Relaxed point defects in Mg9Si5 (P63/m)

Each is one defect in a periodic cell, named by the atoms that it adds and removes. Nearby atoms may have rearranged, and its site needn't be the most stable one. Unless it was free, the lattice is the bulk crystal's, which may come from another functional.

One interstitial Cu atom (CuMg54Si30, charge -1), relaxed in r2SCAN:
85
Lattice="0 0 12.2886 10.7102 6.1835 0 0 12.3671 0" pbc="T T T"
Si 3.61 6.104 0.804
Mg 5.431 4.063 0.901
Mg 0.978 5.668 0.904
Mg 4.394 8.627 0.905
Cu 5.742 13.804 0.872
Mg 0.804 2.494 0.993
Mg 8.148 5.643 0.957
Si 0.063 8.249 0.974
Si 7.105 8.201 1.014
Mg 1.749 10.412 0.981
Mg 8.74 10.479 1.036
Mg 4.58 11.673 1.022
Mg 8.038 14.833 1.006
Si 3.503 2.081 1.086
Si 0 0.004 1.355
Si 7.143 12.409 2.339
Mg 2.834 4.033 2.947
Mg 5.826 6.568 2.939
Mg 2.063 7.924 2.956
Mg 9.186 7.923 3.025
Mg 6.359 9.898 3.032
Si 3.604 10.254 3.049
Si 10.679 10.382 3.027
Mg 9.676 12.983 3.002
Si 7.151 4.135 3.056
Mg 2.21 12.849 3.059
Mg 9.965 16.437 3.064
Mg 5.421 14.367 3.251
Si 3.566 6.207 4.487
Si 0.01 0.021 5.032
Mg 0.834 2.569 5.041
Mg 8.098 5.691 5.023
Si 7.173 8.271 5.039
Mg 8.786 10.54 5.041
Si 10.708 14.467 5.021
Mg 7.966 14.772 5.032
Si 3.524 2.068 5.086
Mg 1.038 5.726 5.118
Mg 1.783 10.383 5.056
Mg 4.663 11.849 5.066
Mg 5.235 4.29 5.182
Mg 4.442 8.603 5.164
Si 7.101 12.413 6.07
Si 3.597 6.214 6.97
Mg 9.886 16.158 7.004
Si 7.141 4.219 7.109
Mg 6.215 6.79 7.135
Mg 1.775 8.178 7.138
Mg 9.004 8.208 7.057
Mg 2.55 12.876 7.079
Mg 2.734 3.667 7.151
Si 0.04 4.154 7.153
Mg 6.342 10.061 7.175
Si 3.544 10.29 7.162
Mg 9.569 12.867 7.159
Mg 5.491 14.311 7.158
Si 0.007 0.049 7.51
Si 7.123 12.443 8.581
Mg 5.119 4.497 9.064
Mg 1.264 5.705 9.137
Mg 4.312 8.378 9.089
Mg 4.571 11.797 9.132
Mg 8.04 14.958 9.063
Mg 8.527 5.822 9.203
Si 7.157 8.313 9.152
Mg 8.879 10.486 9.184
Mg 1.458 10.687 9.216
Si 3.552 14.406 9.161
Si 10.702 14.465 9.153
Mg 0.753 2.139 9.262
Si 3.543 6.172 10.614
Mg 5.731 14.283 10.706
Si 7.24 4.204 11.079
Mg 6.315 9.975 11.138
Si 0.033 0.041 11.163
Mg 6.099 6.695 11.21
Mg 1.859 8.134 11.183
Si 3.557 10.305 11.162
Si 10.684 10.304 11.219
Mg 9.62 12.904 11.155
Mg 9.897 16.093 11.244
Mg 2.768 3.713 11.253
Mg 8.931 8.188 11.284
Mg 2.647 12.94 11.303
Si 7.171 12.347 12.078

One interstitial Cu atom (CuMg54Si30, atomic moments summing to 0.2 μB), relaxed in r2SCAN:
85
Lattice="0 0 12.2886 10.7102 6.1835 0 0 12.3671 0" pbc="T T T"
Mg 5.311 4.191 0.943
Mg 0.983 5.684 0.94
Mg 4.419 8.688 0.917
Mg 8.823 10.46 0.936
Mg 4.673 11.881 0.894
Mg 7.979 14.786 0.945
Si 3.552 2.074 0.983
Mg 0.842 2.538 1.003
Mg 8.099 5.647 1.005
Si 7.128 8.235 0.976
Si 0.027 8.26 1.002
Mg 1.787 10.382 1.004
Si 0.004 0.007 1.078
Si 3.581 6.183 1.149
Si 7.193 12.396 1.87
Mg 2.82 4.078 3.022
Mg 5.78 6.594 3.021
Mg 2.12 7.904 3.003
Mg 9.198 7.913 2.984
Mg 6.365 9.951 2.985
Si 3.627 10.314 3.003
Si 10.697 10.346 3.025
Mg 2.264 12.822 2.993
Mg 9.625 12.928 3.013
Mg 5.409 14.237 3.003
Si 7.123 16.446 3.032
Mg 9.977 16.372 3.004
Cu 7.126 12.348 4.078
Si 0.007 0.004 4.712
Si 3.569 6.191 4.82
Si 3.572 2.08 5.034
Mg 0.848 2.514 5.038
Mg 8.126 5.661 5.023
Si 0.017 8.257 5.026
Si 7.14 8.252 5.026
Mg 1.76 10.392 5.043
Mg 5.319 4.206 5.126
Mg 0.977 5.689 5.098
Mg 4.432 8.692 5.117
Mg 8.83 10.479 5.074
Mg 4.66 11.874 5.077
Mg 7.993 14.76 5.075
Si 7.135 12.393 6.292
Mg 8.969 8.187 7.045
Mg 9.877 16.054 7.049
Mg 2.736 3.68 7.108
Si 0.034 4.127 7.15
Mg 6.18 6.744 7.116
Mg 1.79 8.188 7.117
Mg 2.6 12.901 7.058
Si 0.013 0.02 7.192
Si 7.164 4.17 7.161
Mg 6.29 9.979 7.232
Si 3.55 10.308 7.161
Mg 9.634 12.866 7.226
Mg 5.468 14.316 7.216
Si 3.576 6.209 7.293
Si 7.125 12.355 8.733
Mg 0.739 2.104 9.127
Mg 8.527 5.784 9.126
Mg 4.284 8.326 9.14
Si 7.181 8.252 9.148
Mg 1.451 10.68 9.135
Si 3.539 14.405 9.149
Mg 5.06 4.52 9.152
Mg 1.365 5.744 9.155
Mg 8.941 10.436 9.206
Mg 4.556 11.809 9.187
Si 10.689 14.473 9.176
Mg 7.945 14.874 9.206
Si 10.697 6.187 10.877
Si 3.562 6.186 10.955
Mg 6.292 9.919 11.09
Mg 5.411 14.318 11.104
Mg 2.729 3.675 11.2
Si 0.03 4.121 11.201
Si 7.142 4.148 11.201
Mg 6.162 6.715 11.199
Mg 1.81 8.175 11.192
Si 3.542 10.287 11.161
Mg 9.68 12.889 11.154
Mg 8.991 8.143 11.273
Mg 2.54 12.877 11.276
Mg 9.884 16.094 11.288
Si 7.114 12.368 11.753

One interstitial Cu atom (CuMg54Si30, charge +2, atomic moments summing to 0.4 μB), loosely relaxed in r2SCAN:
85
Lattice="0 0 12.2886 10.7102 6.1835 0 0 12.3671 0" pbc="T T T"
Mg 5.303 4.206 0.934
Mg 0.993 5.689 0.921
Mg 4.429 8.692 0.923
Mg 8.829 10.454 0.939
Mg 4.635 11.897 0.912
Mg 7.972 14.82 0.939
Si 3.546 2.092 0.986
Mg 0.841 2.547 1.005
Mg 8.104 5.649 0.998
Si 7.133 8.226 0.989
Si 0.024 8.265 1
Mg 1.791 10.391 1.003
Si 0.015 0.017 1.068
Si 3.585 6.193 1.153
Si 7.182 12.407 1.886
Mg 2.816 4.086 3.026
Mg 5.773 6.598 3.024
Mg 2.13 7.882 3.006
Mg 9.198 7.912 2.979
Mg 6.386 9.917 2.995
Si 3.644 10.324 3.01
Si 10.69 10.352 3.026
Mg 2.265 12.837 2.99
Mg 9.665 12.932 3.001
Mg 5.397 14.268 2.997
Mg 9.969 16.393 2.992
Si 7.114 16.457 3.023
Cu 7.138 12.355 4.078
Si 0.007 12.368 4.697
Si 3.564 6.193 4.835
Si 3.576 2.082 5.029
Mg 0.852 2.505 5.033
Mg 8.13 5.666 5.026
Si 7.139 8.249 5.032
Mg 1.762 10.396 5.036
Si 10.699 14.42 5.029
Mg 5.315 4.21 5.128
Mg 0.981 5.669 5.111
Mg 4.435 8.684 5.123
Mg 8.835 10.449 5.077
Mg 4.627 11.88 5.067
Mg 7.957 14.806 5.065
Si 7.106 12.363 6.28
Mg 8.965 8.177 7.047
Mg 9.861 16.06 7.045
Mg 2.736 3.67 7.11
Mg 6.175 6.742 7.12
Mg 1.787 8.169 7.111
Mg 2.6 12.902 7.057
Si 0.014 0.014 7.16
Si 0.035 4.103 7.153
Si 7.16 4.173 7.155
Mg 6.298 9.931 7.225
Si 3.549 10.311 7.16
Mg 9.658 12.84 7.235
Mg 5.467 14.323 7.215
Si 3.575 6.196 7.294
Si 7.18 12.382 8.688
Mg 0.745 2.098 9.125
Mg 8.529 5.783 9.129
Mg 1.45 10.692 9.136
Mg 5.061 4.519 9.159
Mg 1.359 5.733 9.157
Mg 4.287 8.314 9.152
Si 7.187 8.252 9.164
Mg 8.946 10.419 9.205
Mg 4.567 11.811 9.182
Si 3.548 14.398 9.155
Si 10.679 14.474 9.17
Mg 7.936 14.914 9.198
Si 10.699 6.184 10.874
Si 3.549 6.184 10.963
Mg 6.307 9.893 11.124
Mg 9.693 12.88 11.142
Mg 5.41 14.331 11.118
Mg 2.726 3.668 11.193
Si 0.029 4.114 11.196
Si 7.135 4.158 11.192
Mg 6.155 6.719 11.206
Mg 1.807 8.179 11.189
Si 3.559 10.293 11.167
Mg 8.997 8.134 11.284
Mg 2.54 12.879 11.279
Mg 9.879 16.092 11.281
Si 7.11 12.363 11.795
